Relaxed structures from a DFT study of Mo on S's site beside a vacancy of S in the same plane in free-standing monolayer 2H-MoS2

They can include metastable forms and reference structures, such as a clean host or a free molecule. Learned potentials proposed many of the starting structures, and made any amorphous part.

A slab (Mo37S70, charge -1, net moment 1 μB), relaxed in HSE06:
107
Lattice="18.902 0 0 -9.451 16.3696 0 0 0 19" pbc="T T F"
S 0.044 1.761 7.753
S -1.593 4.637 7.758
S 15.669 1.769 7.888
S 1.564 4.618 7.936
S -3.183 7.348 7.937
S 3.214 1.779 7.953
S 14.138 4.541 7.982
S 0.019 7.304 7.983
S -1.563 10.053 8.04
S -7.856 15.427 7.995
S -4.684 15.445 8.049
S 7.871 15.421 7.998
S 6.321 1.829 8.1
S 9.462 1.828 8.134
S 12.61 1.831 8.101
S 11.007 4.542 8.114
S 4.704 4.564 8.108
S 7.861 4.55 8.147
S 3.156 7.253 8.122
S 9.428 7.264 8.137
S 12.572 7.274 8.073
S -4.74 10.029 8.058
S 1.591 9.999 8.105
S 4.721 9.981 8.148
S 7.859 9.982 8.139
S 11.01 9.994 8.104
S -6.3 12.727 8.07
S -3.133 12.748 8.075
S 0.022 12.749 8.105
S 3.156 12.72 8.129
S 6.293 12.707 8.112
S 9.444 12.704 8.081
S 4.715 15.44 8.082
S -1.547 15.472 8.107
S 1.59 15.468 8.123
S 6.284 7.264 8.155
Mo -1.489 2.771 9.192
Mo 1.51 2.721 9.356
Mo -0.119 5.421 9.429
Mo -3.109 5.499 9.387
Mo 15.805 0.012 9.545
Mo 0.001 0.055 9.468
Mo -1.587 8.185 9.523
Mo -6.305 16.356 9.542
Mo 6.302 0 9.633
Mo 12.635 0.014 9.649
Mo 4.692 2.722 9.604
Mo 14.267 2.757 9.558
Mo 3.077 5.412 9.626
Mo 12.626 5.453 9.607
Mo -4.72 8.189 9.575
Mo 1.551 8.152 9.624
Mo -6.302 10.918 9.628
Mo -3.149 10.919 9.605
Mo 0 10.912 9.631
Mo -4.722 13.644 9.614
Mo -1.567 13.646 9.644
Mo -7.883 13.651 9.597
Mo 7.889 13.651 9.614
Mo 9.467 0.006 9.672
Mo 7.872 2.726 9.678
Mo 11.053 2.736 9.668
Mo 6.269 5.443 9.691
Mo 9.451 5.451 9.685
Mo 4.702 8.161 9.697
Mo 7.864 8.173 9.697
Mo 11.026 8.18 9.654
Mo 3.144 10.901 9.679
Mo 6.297 10.907 9.685
Mo 9.448 10.91 9.658
Mo 1.587 13.647 9.669
Mo 4.739 13.645 9.658
S 2.99 1.815 11.035
S 16.091 1.923 11.016
S 1.222 4.363 11.096
S 14.351 4.58 11.064
S -3.098 7.202 11.055
S -0.104 7.16 11.07
S -1.587 9.963 11.131
S -7.923 15.548 11.083
S -4.76 15.472 11.143
S 7.949 15.559 11.096
S 6.25 1.813 11.184
S 9.471 1.824 11.22
S 12.713 1.86 11.162
Mo -0.259 2.35 11.236
S 4.642 4.501 11.191
S 7.864 4.536 11.232
S 11.08 4.555 11.205
S 3.077 7.215 11.199
S 6.278 7.256 11.247
S 9.467 7.272 11.228
S 12.647 7.266 11.158
S -4.71 9.986 11.151
S 1.54 9.964 11.192
S 4.711 9.994 11.236
S 7.882 10.009 11.229
S 11.042 10.008 11.195
S -3.157 12.725 11.168
S -0.003 12.723 11.195
S 3.162 12.737 11.216
S -6.31 12.755 11.16
S 6.328 12.762 11.201
S 9.461 12.763 11.173
S -1.582 15.461 11.197
S 1.608 15.476 11.211
S 4.803 15.508 11.159

A slab (Mo37S70, charge -2, net moment 2 μB), relaxed in HSE06:
107
Lattice="18.902 0 0 -9.451 16.3696 0 0 0 19" pbc="T T F"
S 0.03 1.774 7.727
S -1.587 4.62 7.715
S 15.673 1.779 7.838
S 3.226 1.785 7.877
S 14.136 4.543 7.914
S 1.567 4.621 7.869
S -3.174 7.349 7.881
S 0.019 7.291 7.94
S -7.847 15.427 7.917
S 7.856 15.425 7.933
S 6.327 1.827 8.024
S 12.595 1.82 8.027
S 11.005 4.545 8.043
S 4.709 4.571 8.037
S 12.574 7.281 8.008
S -4.736 10.03 7.999
S -1.56 10.044 7.988
S 11.009 10.003 8.042
S -6.297 12.727 8.005
S -3.13 12.743 8.014
S 0.021 12.743 8.047
S 9.439 12.715 8.023
S -4.679 15.443 7.979
S 4.709 15.442 8.022
S -1.547 15.466 8.039
S 9.459 1.825 8.062
S 7.862 4.555 8.075
S 3.153 7.268 8.06
S 6.283 7.274 8.09
S 9.427 7.273 8.072
S 1.589 10 8.052
S 4.719 9.99 8.092
S 7.857 9.994 8.08
S 3.153 12.722 8.073
S 6.289 12.715 8.057
S 1.583 15.461 8.058
Mo -1.511 2.771 9.175
Mo 1.548 2.73 9.295
Mo -3.113 5.498 9.327
Mo 0.004 0.037 9.392
Mo -0.104 5.396 9.381
Mo 15.789 0.027 9.485
Mo 4.703 2.722 9.527
Mo 14.237 2.748 9.491
Mo 12.622 5.456 9.536
Mo -4.718 8.19 9.514
Mo -1.584 8.18 9.475
Mo -3.147 10.918 9.548
Mo -4.719 13.645 9.548
Mo -7.878 13.657 9.529
Mo -6.297 16.363 9.468
Mo 6.306 0 9.562
Mo 9.462 0.005 9.604
Mo 12.621 0.012 9.584
Mo 7.874 2.727 9.605
Mo 11.045 2.735 9.595
Mo 3.082 5.426 9.559
Mo 6.272 5.448 9.62
Mo 9.45 5.454 9.615
Mo 1.552 8.155 9.571
Mo 4.702 8.168 9.636
Mo 7.865 8.181 9.633
Mo 11.026 8.186 9.588
Mo -6.3 10.921 9.566
Mo -0.001 10.911 9.578
Mo 3.141 10.905 9.625
Mo 6.295 10.915 9.629
Mo 9.448 10.919 9.597
Mo -1.568 13.645 9.583
Mo 1.582 13.646 9.61
Mo 4.733 13.651 9.602
Mo 7.883 13.662 9.556
S 16.041 1.942 10.942
S 3.003 1.823 10.966
S 1.273 4.338 11.017
S 14.335 4.574 10.996
S -0.096 7.144 11.019
S -3.102 7.196 11
S -7.918 15.561 11.012
S 7.948 15.586 11.033
S 6.254 1.815 11.111
S 9.466 1.825 11.149
S 12.693 1.856 11.099
S 4.646 4.504 11.117
S 11.077 4.556 11.132
S 3.081 7.217 11.141
S 12.644 7.266 11.092
S -4.711 9.987 11.091
S -1.587 9.96 11.078
S 1.54 9.966 11.14
S 11.042 10.013 11.131
S -3.158 12.728 11.108
S -0.007 12.724 11.138
S -6.308 12.761 11.095
S 6.326 12.772 11.145
S 9.463 12.776 11.11
S -4.758 15.478 11.072
S -1.585 15.464 11.131
S 1.599 15.477 11.149
S 4.793 15.518 11.099
S 7.864 4.538 11.16
S 6.28 7.258 11.18
S 9.467 7.275 11.16
S 4.711 9.998 11.178
S 7.883 10.015 11.168
S 3.158 12.742 11.16
Mo -0.204 2.22 11.285

A slab (Mo37S70, charge +2), relaxed in rev-vdW-DF2:
107
Lattice="19.0201 0 0 -9.5101 16.4719 0 0 0 19" pbc="T T F"
S 0.032 1.79 7.696
S -1.607 4.686 7.773
S 3.233 1.8 7.925
S 15.755 1.773 7.862
S 1.588 4.642 7.939
S 14.218 4.611 7.97
S 0.03 7.328 8.009
S -3.217 7.352 7.968
S -7.9 15.519 7.965
S -4.704 15.531 8.021
S 7.92 15.539 8.023
S 6.356 1.847 8.076
S 9.511 1.844 8.11
S 12.667 1.846 8.076
S 4.726 4.612 8.104
S 7.898 4.594 8.135
S 11.062 4.59 8.102
S 3.184 7.291 8.144
S 9.473 7.328 8.136
S 12.636 7.334 8.075
S -4.772 10.075 8.063
S -1.57 10.08 8.057
S 1.612 10.051 8.124
S 11.064 10.065 8.105
S -6.343 12.795 8.058
S -3.147 12.804 8.065
S 0.031 12.808 8.104
S 3.192 12.795 8.143
S 6.348 12.801 8.14
S 9.484 12.796 8.09
S 4.753 15.533 8.094
S -1.552 15.558 8.085
S 1.604 15.556 8.111
S 6.318 7.324 8.165
S 4.759 10.048 8.172
S 7.901 10.059 8.153
Mo -1.54 2.784 9.175
Mo 1.516 2.72 9.347
Mo 0.04 0.107 9.471
Mo 14.342 2.788 9.549
Mo -0.091 5.409 9.457
Mo -3.149 5.485 9.453
Mo -6.342 16.456 9.528
Mo 6.343 0 9.626
Mo 15.896 0.054 9.573
Mo 4.712 2.741 9.605
Mo 12.689 5.499 9.633
Mo -1.596 8.196 9.566
Mo 14.259 8.23 9.615
Mo -3.169 10.97 9.629
Mo 12.673 10.984 9.647
Mo -7.932 13.741 9.606
Mo -4.75 13.722 9.615
Mo 9.525 0.008 9.671
Mo 12.711 0.023 9.659
Mo 7.914 2.749 9.68
Mo 11.108 2.762 9.668
Mo 3.093 5.426 9.666
Mo 6.305 5.483 9.716
Mo 9.498 5.496 9.699
Mo 1.562 8.191 9.669
Mo 4.736 8.214 9.743
Mo 7.909 8.235 9.729
Mo 11.082 8.24 9.679
Mo 0.003 10.963 9.662
Mo 3.171 10.969 9.721
Mo 6.341 10.987 9.733
Mo 9.503 10.99 9.691
Mo -1.575 13.722 9.651
Mo 1.602 13.729 9.689
Mo 4.778 13.741 9.7
Mo 7.948 13.769 9.667
S 3.012 1.817 11.056
S 16.134 1.989 11.064
S 14.39 4.59 11.105
S -3.141 7.233 11.103
S -0.082 7.171 11.115
S -7.944 15.644 11.103
S 6.285 1.823 11.203
S 9.52 1.836 11.24
S 12.777 1.886 11.184
Mo -0.287 2.229 11.168
S 1.128 4.273 11.201
S 4.675 4.517 11.228
S 11.126 4.584 11.234
S 12.7 7.319 11.21
S -1.599 10.005 11.184
S -4.748 10.054 11.197
S 11.107 10.078 11.243
S -6.345 12.838 11.191
S -3.177 12.803 11.199
S -0.005 12.8 11.233
S 9.534 12.858 11.227
S -4.785 15.569 11.154
S -1.593 15.559 11.216
S 1.614 15.581 11.24
S 4.827 15.629 11.206
S 8.014 15.733 11.164
S 7.911 4.562 11.266
S 3.102 7.242 11.254
S 6.324 7.3 11.304
S 9.518 7.32 11.275
S 1.554 10.023 11.252
S 4.746 10.063 11.302
S 7.936 10.079 11.29
S 3.181 12.826 11.272
S 6.378 12.862 11.27

A slab (Mo82S160, charge +2), relaxed in r2SCAN+rVV10:
242
Lattice="28.5506 0 0 -14.2753 24.7256 0 0 0 19" pbc="T T F"
S 0.033 1.792 7.65
S -1.607 4.691 7.735
S 25.281 1.778 7.826
S 3.235 1.806 7.897
S 1.586 4.642 7.925
S 23.744 4.618 7.938
S -3.217 7.365 7.949
S -12.65 23.762 7.925
S 0.028 7.332 7.999
S -9.458 23.777 8.005
S 12.681 23.79 7.992
S 9.524 1.848 8.146
S 19.027 1.836 8.142
S 22.187 1.845 8.065
S 6.365 1.851 8.074
S 4.734 4.619 8.101
S 20.588 4.59 8.092
S 3.187 7.295 8.148
S 18.999 7.336 8.132
S 22.164 7.347 8.059
S -4.778 10.098 8.074
S -1.577 10.095 8.069
S 1.608 10.057 8.144
S 20.591 10.088 8.118
S -6.355 12.831 8.122
S -3.166 12.832 8.117
S 0.021 12.82 8.15
S 19.012 12.825 8.148
S -7.936 15.565 8.134
S -4.749 15.569 8.134
S -9.517 18.298 8.114
S -6.33 18.305 8.123
S -3.15 18.312 8.148
S 15.844 18.299 8.131
S -11.096 21.029 8.054
S -7.903 21.039 8.081
S 14.252 21.041 8.082
S -4.731 21.057 8.126
S 11.116 21.06 8.146
S -6.309 23.809 8.093
S -3.151 23.815 8.149
S 6.352 23.809 8.147
S 9.511 23.79 8.09
S 12.691 1.843 8.176
S 15.86 1.838 8.175
S 7.916 4.602 8.168
S 11.09 4.594 8.19
S 14.26 4.589 8.187
S 17.426 4.586 8.157
S 6.332 7.331 8.2
S 9.499 7.337 8.215
S 12.667 7.335 8.208
S 15.834 7.334 8.181
S 4.762 10.051 8.214
S 7.92 10.069 8.235
S 11.083 10.076 8.229
S 14.249 10.078 8.204
S 17.418 10.081 8.165
S 3.189 12.804 8.204
S 6.347 12.807 8.237
S 9.506 12.815 8.239
S 12.668 12.819 8.218
S 15.836 12.821 8.184
S -1.566 15.568 8.156
S 1.609 15.561 8.193
S 4.774 15.558 8.225
S 7.934 15.561 8.235
S 11.091 15.562 8.219
S 14.254 15.561 8.186
S 17.43 15.561 8.153
S 0.025 18.313 8.18
S 3.196 18.311 8.207
S 6.361 18.311 8.219
S 9.522 18.314 8.208
S 12.673 18.305 8.172
S -1.561 21.062 8.164
S 1.609 21.062 8.188
S 4.778 21.061 8.194
S 7.946 21.058 8.18
S 0.016 23.814 8.176
S 3.184 23.812 8.176
Mo -1.542 2.787 9.118
Mo 1.507 2.712 9.304
Mo 0.049 0.103 9.405
Mo -0.1 5.399 9.422
Mo -3.15 5.488 9.408
Mo 25.432 0.066 9.536
Mo 23.873 2.796 9.507
Mo -1.599 8.195 9.546
Mo -11.104 24.711 9.485
Mo 6.338 0 9.608
Mo 4.706 2.741 9.58
Mo 3.088 5.422 9.644
Mo 22.223 5.506 9.598
Mo 23.788 8.234 9.591
Mo -3.176 10.972 9.639
Mo -12.691 21.995 9.573
Mo -9.514 21.976 9.599
Mo 12.725 22.038 9.643
Mo 9.514 0.002 9.684
Mo 12.693 0.005 9.723
Mo 15.876 0.009 9.732
Mo 19.061 0.018 9.711
Mo 22.249 0.035 9.651
Mo 7.905 2.746 9.686
Mo 11.092 2.75 9.727
Mo 14.276 2.753 9.736
Mo 17.46 2.758 9.715
Mo 20.646 2.769 9.657
Mo 6.3 5.478 9.722
Mo 9.493 5.491 9.749
Mo 15.858 5.501 9.733
Mo 19.038 5.504 9.685
Mo 1.554 8.18 9.659
Mo 17.439 8.247 9.717
Mo 20.614 8.246 9.66
Mo -0.007 10.956 9.674
Mo 3.157 10.955 9.747
Mo 15.851 10.992 9.742
Mo 19.025 10.992 9.701
Mo 22.201 10.986 9.661
Mo -4.759 13.728 9.68
Mo -1.584 13.72 9.695
Mo 1.586 13.717 9.739
Mo 17.44 13.74 9.719
Mo 20.615 13.735 9.691
Mo -9.52 16.485 9.69
Mo -6.343 16.48 9.686
Mo -3.167 16.476 9.701
Mo 0.008 16.475 9.732
Mo 15.857 16.491 9.714
Mo -11.105 19.237 9.656
Mo -7.929 19.229 9.661
Mo -4.753 19.228 9.687
Mo -1.577 19.229 9.719
Mo 1.6 19.232 9.748
Mo 14.278 19.249 9.687
Mo 11.122 19.258 9.737
Mo -6.342 21.978 9.654
Mo -3.166 21.979 9.701
Mo 0.013 21.983 9.731
Mo 3.193 21.989 9.742
Mo 6.375 22 9.731
Mo 9.555 22.012 9.698
Mo 12.677 5.497 9.753
Mo 4.726 8.203 9.756
Mo 7.907 8.228 9.779
Mo 11.087 8.239 9.777
Mo 14.264 8.244 9.756
Mo 6.329 10.969 9.789
Mo 9.504 10.983 9.795
Mo 12.678 10.99 9.776
Mo 4.756 13.721 9.78
Mo 7.927 13.732 9.796
Mo 11.097 13.739 9.785
Mo 14.268 13.741 9.755
Mo 3.181 16.478 9.766
Mo 6.353 16.485 9.785
Mo 9.524 16.493 9.78
Mo 12.689 16.494 9.752
Mo 4.777 19.239 9.764
Mo 7.952 19.249 9.761
S 3 1.812 11.003
S 25.667 2.006 11.008
S -12.708 23.906 11.04
Mo -0.315 2.175 11.104
S 23.928 4.595 11.051
S -3.143 7.223 11.059
S -0.094 7.15 11.08
S -9.562 23.829 11.115
S 12.801 24.031 11.117
S 6.263 1.817 11.177
S 19.083 1.86 11.249
S 22.326 1.904 11.15
S 1.075 4.226 11.167
S 4.654 4.505 11.2
S 20.674 4.598 11.201
S 3.082 7.22 11.235
S 19.054 7.33 11.245
S 22.234 7.317 11.17
S -4.751 10.036 11.184
S -1.609 9.987 11.171
S 1.535 9.996 11.248
S 20.632 10.066 11.23
S -6.342 12.806 11.233
S -3.178 12.783 11.226
S -7.93 15.57 11.245
S -4.762 15.555 11.244
S -9.52 18.336 11.224
S -6.352 18.319 11.233
S 15.874 18.348 11.242
S -11.113 21.108 11.163
S -7.95 21.078 11.193
S -4.774 21.067 11.235
S 11.166 21.143 11.248
S 14.31 21.13 11.192
S -6.379 23.813 11.203
S 9.614 23.909 11.178
S 9.482 1.821 11.254
S 12.682 1.831 11.284
S 15.879 1.843 11.283
S 7.885 4.547 11.274
S 11.084 4.567 11.3
S 14.278 4.58 11.297
S 17.472 4.59 11.268
S 6.302 7.28 11.313
S 9.497 7.305 11.327
S 12.685 7.319 11.32
S 15.871 7.328 11.293
S 4.719 10.032 11.32
S 7.912 10.053 11.346
S 11.099 10.066 11.341
S 14.28 10.074 11.316
S 17.458 10.075 11.277
S -0.022 12.774 11.257
S 3.147 12.788 11.311
S 6.331 12.806 11.345
S 9.515 12.819 11.35
S 12.696 12.826 11.33
S 15.87 12.828 11.296
S 19.041 12.822 11.26
S -1.595 15.546 11.264
S 1.576 15.551 11.3
S 4.755 15.563 11.333
S 7.938 15.577 11.344
S 11.117 15.584 11.33
S 14.289 15.586 11.298
S 17.454 15.582 11.264
S -3.18 18.31 11.257
S -0.002 18.311 11.288
S 3.179 18.321 11.314
S 6.363 18.336 11.326
S 9.546 18.35 11.316
S 12.717 18.353 11.284
S -1.59 21.065 11.272
S 1.597 21.073 11.295
S 4.789 21.091 11.301
S 7.979 21.113 11.286
S -3.187 23.81 11.257
S 0.006 23.818 11.284
S 3.203 23.833 11.283
S 6.407 23.863 11.252

A slab (Mo37S70, charge +1, net moment 1 μB), relaxed in rev-vdW-DF2:
107
Lattice="19.0201 0 0 -9.5101 16.4719 0 0 0 19" pbc="T T F"
S 0.043 1.783 7.712
S -1.605 4.679 7.785
S 3.24 1.791 7.936
S 15.753 1.773 7.858
S 1.576 4.642 7.943
S 14.227 4.6 7.977
S 0.024 7.336 8.002
S -3.214 7.36 7.967
S -7.913 15.531 7.994
S -4.711 15.533 8.034
S 7.926 15.533 8.01
S 6.363 1.841 8.079
S 9.517 1.841 8.111
S 12.675 1.846 8.076
S 4.732 4.603 8.096
S 7.908 4.589 8.131
S 11.072 4.585 8.102
S 3.179 7.295 8.129
S 9.483 7.323 8.132
S 12.645 7.33 8.077
S -4.773 10.081 8.068
S -1.576 10.088 8.055
S 1.604 10.052 8.113
S 7.908 10.056 8.142
S 11.072 10.065 8.107
S -6.346 12.804 8.07
S -3.154 12.81 8.073
S 0.023 12.811 8.1
S 3.183 12.794 8.127
S 6.344 12.795 8.12
S 9.497 12.795 8.088
S 4.746 15.531 8.073
S -1.557 15.559 8.089
S 1.599 15.557 8.105
S 6.323 7.32 8.152
S 4.756 10.046 8.153
Mo -1.529 2.77 9.18
Mo 1.527 2.72 9.362
Mo -3.137 5.502 9.45
Mo 0.01 0.111 9.487
Mo -0.104 5.442 9.467
Mo -6.339 16.461 9.548
Mo 6.343 -0.001 9.635
Mo 12.711 0.018 9.649
Mo 15.894 0.033 9.557
Mo 4.724 2.741 9.606
Mo 14.346 2.783 9.552
Mo 12.696 5.494 9.631
Mo -1.597 8.206 9.565
Mo 14.262 8.232 9.615
Mo -3.171 10.974 9.633
Mo -7.936 13.746 9.62
Mo -4.752 13.725 9.628
Mo 7.943 13.757 9.648
Mo 9.525 0.006 9.671
Mo 7.921 2.747 9.679
Mo 11.115 2.758 9.668
Mo 3.097 5.432 9.652
Mo 6.309 5.481 9.704
Mo 9.505 5.492 9.695
Mo 1.561 8.195 9.658
Mo 4.736 8.213 9.724
Mo 7.912 8.232 9.718
Mo 11.088 8.237 9.678
Mo 0.001 10.967 9.657
Mo 3.168 10.967 9.704
Mo 6.339 10.983 9.713
Mo 9.505 10.988 9.686
Mo 12.674 10.987 9.654
Mo -1.577 13.724 9.655
Mo 1.599 13.728 9.68
Mo 4.772 13.736 9.679
S 3.027 1.825 11.063
S 16.157 1.961 11.05
S 14.405 4.59 11.108
S -3.134 7.238 11.114
S -0.087 7.193 11.125
S -7.963 15.66 11.117
S 7.992 15.696 11.144
S 6.293 1.825 11.206
S 9.526 1.835 11.24
S 12.783 1.877 11.18
Mo -0.265 2.362 11.184
S 1.21 4.353 11.172
S 4.68 4.525 11.223
S 11.134 4.582 11.235
S 3.106 7.249 11.244
S 12.707 7.314 11.21
S -1.597 10.012 11.182
S 1.556 10.025 11.241
S -4.747 10.052 11.202
S 11.105 10.076 11.243
S -6.349 12.841 11.202
S -3.176 12.804 11.206
S -0.002 12.8 11.23
S 6.369 12.853 11.249
S 9.523 12.855 11.223
S -4.783 15.571 11.17
S -1.59 15.559 11.22
S 1.617 15.577 11.234
S 4.825 15.618 11.191
S 7.913 4.564 11.261
S 6.322 7.3 11.288
S 9.519 7.319 11.269
S 4.745 10.059 11.283
S 7.931 10.076 11.277
S 3.182 12.821 11.256

A slab (Mo82S160, charge +1, net moment 1 μB), relaxed in r2SCAN+rVV10:
242
Lattice="28.5506 0 0 -14.2753 24.7256 0 0 0 19" pbc="T T F"
S 0.041 1.786 7.673
S -1.605 4.68 7.749
S 25.283 1.78 7.83
S 3.242 1.792 7.912
S 1.577 4.646 7.916
S -3.216 7.37 7.945
S 23.753 4.603 7.95
S 0.021 7.341 7.984
S -12.67 23.777 7.966
S -9.467 23.776 8.029
S 12.689 23.786 7.983
S 6.369 1.841 8.08
S 19.032 1.837 8.145
S 22.197 1.846 8.069
S 4.739 4.608 8.089
S 20.597 4.586 8.098
S 3.182 7.302 8.123
S 19.007 7.331 8.138
S 22.171 7.34 8.065
S -4.779 10.099 8.074
S -1.583 10.103 8.058
S 1.601 10.063 8.123
S 20.595 10.084 8.123
S -6.356 12.832 8.127
S -3.172 12.838 8.113
S 0.015 12.826 8.136
S -7.937 15.568 8.143
S -4.755 15.573 8.139
S -9.518 18.305 8.128
S -6.334 18.309 8.136
S 15.852 18.301 8.135
S -11.1 21.04 8.076
S -7.909 21.044 8.102
S 14.268 21.041 8.081
S -4.737 21.059 8.138
S 11.109 21.054 8.12
S -6.314 23.806 8.109
S 6.347 23.811 8.137
S 9.506 23.79 8.067
S 9.527 1.842 8.15
S 12.694 1.84 8.179
S 15.864 1.838 8.178
S 7.921 4.594 8.159
S 11.096 4.588 8.187
S 14.267 4.585 8.189
S 17.435 4.583 8.163
S 6.335 7.328 8.177
S 9.505 7.331 8.201
S 12.674 7.33 8.203
S 15.842 7.329 8.183
S 4.76 10.054 8.186
S 7.923 10.067 8.212
S 11.089 10.072 8.215
S 14.256 10.073 8.199
S 17.425 10.076 8.168
S 3.184 12.809 8.181
S 6.345 12.807 8.211
S 9.508 12.813 8.217
S 12.674 12.816 8.206
S 15.843 12.819 8.182
S 19.016 12.824 8.154
S -1.573 15.573 8.151
S 1.602 15.566 8.177
S 4.768 15.559 8.202
S 7.931 15.559 8.21
S 11.094 15.56 8.2
S 14.261 15.56 8.179
S 17.435 15.563 8.158
S -3.157 18.316 8.153
S 0.018 18.316 8.174
S 3.188 18.313 8.191
S 6.353 18.31 8.195
S 9.519 18.309 8.183
S 12.68 18.304 8.157
S -1.567 21.064 8.167
S 1.602 21.064 8.182
S 4.77 21.062 8.179
S 7.936 21.055 8.157
S -3.153 23.814 8.157
S 0.013 23.815 8.178
S 3.181 23.814 8.173
Mo -1.526 2.773 9.133
Mo 1.521 2.72 9.316
Mo 0.012 0.114 9.434
Mo -0.107 5.434 9.425
Mo -3.137 5.503 9.406
Mo 25.431 0.043 9.523
Mo 23.879 2.789 9.518
Mo -1.601 8.207 9.539
Mo -11.106 24.716 9.513
Mo 6.337 -0.001 9.625
Mo 22.248 0.029 9.642
Mo 4.716 2.74 9.582
Mo 3.091 5.432 9.622
Mo 22.232 5.5 9.602
Mo 1.555 8.189 9.638
Mo 23.793 8.234 9.59
Mo -3.177 10.977 9.635
Mo -12.697 22.002 9.595
Mo -9.518 21.979 9.623
Mo 12.716 22.021 9.624
Mo 9.514 0.001 9.694
Mo 12.694 0.003 9.727
Mo 15.876 0.007 9.733
Mo 19.06 0.015 9.708
Mo 7.909 2.744 9.687
Mo 11.095 2.748 9.729
Mo 14.279 2.751 9.739
Mo 17.464 2.755 9.719
Mo 20.653 2.765 9.662
Mo 6.302 5.478 9.704
Mo 9.495 5.49 9.74
Mo 15.863 5.497 9.736
Mo 19.047 5.499 9.692
Mo 4.727 8.206 9.727
Mo 17.445 8.243 9.72
Mo 20.621 8.242 9.665
Mo -0.008 10.964 9.658
Mo 3.156 10.958 9.721
Mo 15.855 10.99 9.741
Mo 19.029 10.99 9.705
Mo 22.204 10.986 9.664
Mo -4.759 13.731 9.682
Mo -1.586 13.725 9.687
Mo 1.584 13.721 9.721
Mo 14.269 13.739 9.747
Mo 17.442 13.739 9.722
Mo 20.616 13.736 9.697
Mo -9.521 16.487 9.699
Mo -6.345 16.482 9.695
Mo -3.169 16.479 9.703
Mo 0.005 16.478 9.723
Mo 3.178 16.479 9.747
Mo 12.688 16.492 9.737
Mo 15.857 16.49 9.715
Mo -11.108 19.241 9.67
Mo -7.931 19.231 9.678
Mo -4.755 19.23 9.698
Mo -1.579 19.23 9.72
Mo 1.597 19.232 9.739
Mo 4.773 19.237 9.745
Mo 7.946 19.244 9.736
Mo 14.277 19.247 9.683
Mo 11.117 19.252 9.712
Mo -6.344 21.978 9.671
Mo -3.167 21.979 9.709
Mo 0.011 21.982 9.732
Mo 3.19 21.987 9.734
Mo 6.37 21.996 9.714
Mo 9.546 22.005 9.673
Mo 12.681 5.494 9.751
Mo 7.908 8.227 9.758
Mo 11.089 8.237 9.765
Mo 14.268 8.242 9.753
Mo 6.328 10.969 9.762
Mo 9.504 10.981 9.774
Mo 12.68 10.988 9.765
Mo 4.753 13.722 9.755
Mo 7.925 13.73 9.771
Mo 11.097 13.736 9.766
Mo 6.349 16.483 9.76
Mo 9.521 16.49 9.755
S 3.012 1.825 11.015
S 25.697 1.976 11
Mo -0.27 2.35 11.137
S 1.194 4.34 11.125
S 23.946 4.594 11.06
S -3.133 7.23 11.068
S -0.096 7.178 11.081
S -9.563 23.832 11.14
S -12.733 23.925 11.065
S 12.77 23.974 11.097
S 6.269 1.823 11.184
S 22.332 1.891 11.152
S 4.659 4.517 11.192
S 20.686 4.593 11.209
S 3.087 7.233 11.216
S 19.061 7.327 11.249
S 22.245 7.312 11.175
S -4.745 10.035 11.185
S -1.605 9.997 11.162
S 1.538 10.003 11.227
S 20.637 10.063 11.234
S -6.339 12.806 11.237
S -3.175 12.786 11.222
S -0.019 12.778 11.243
S -4.76 15.556 11.249
S -9.524 18.335 11.238
S -6.352 18.319 11.246
S 15.866 18.347 11.245
S -11.122 21.111 11.184
S -7.951 21.079 11.213
S -4.772 21.067 11.248
S 11.152 21.131 11.225
S 14.292 21.125 11.192
S -6.377 23.815 11.218
S 6.408 23.853 11.242
S 9.61 23.893 11.162
S 9.484 1.824 11.258
S 12.684 1.831 11.287
S 15.882 1.84 11.286
S 19.089 1.854 11.251
S 7.882 4.554 11.265
S 11.084 4.569 11.296
S 14.28 4.579 11.298
S 17.478 4.586 11.272
S 6.298 7.285 11.289
S 9.494 7.307 11.312
S 12.684 7.32 11.313
S 15.873 7.326 11.293
S 4.718 10.033 11.293
S 7.909 10.054 11.322
S 11.095 10.066 11.326
S 14.279 10.073 11.31
S 17.46 10.073 11.279
S 3.148 12.788 11.288
S 6.329 12.805 11.319
S 9.512 12.818 11.327
S 12.691 12.826 11.316
S 15.868 12.826 11.293
S 19.041 12.82 11.264
S -1.592 15.547 11.259
S -7.931 15.57 11.253
S 1.578 15.551 11.285
S 4.755 15.561 11.31
S 7.935 15.574 11.318
S 11.111 15.583 11.31
S 14.282 15.585 11.29
S 17.451 15.581 11.268
S -3.177 18.31 11.262
S 0 18.31 11.282
S 3.18 18.318 11.299
S 6.361 18.331 11.303
S 9.54 18.346 11.29
S 12.707 18.35 11.268
S -1.588 21.064 11.275
S 1.599 21.07 11.29
S 4.788 21.085 11.286
S 7.975 21.105 11.263
S -3.185 23.811 11.265
S 0.008 23.815 11.286
S 3.204 23.828 11.28
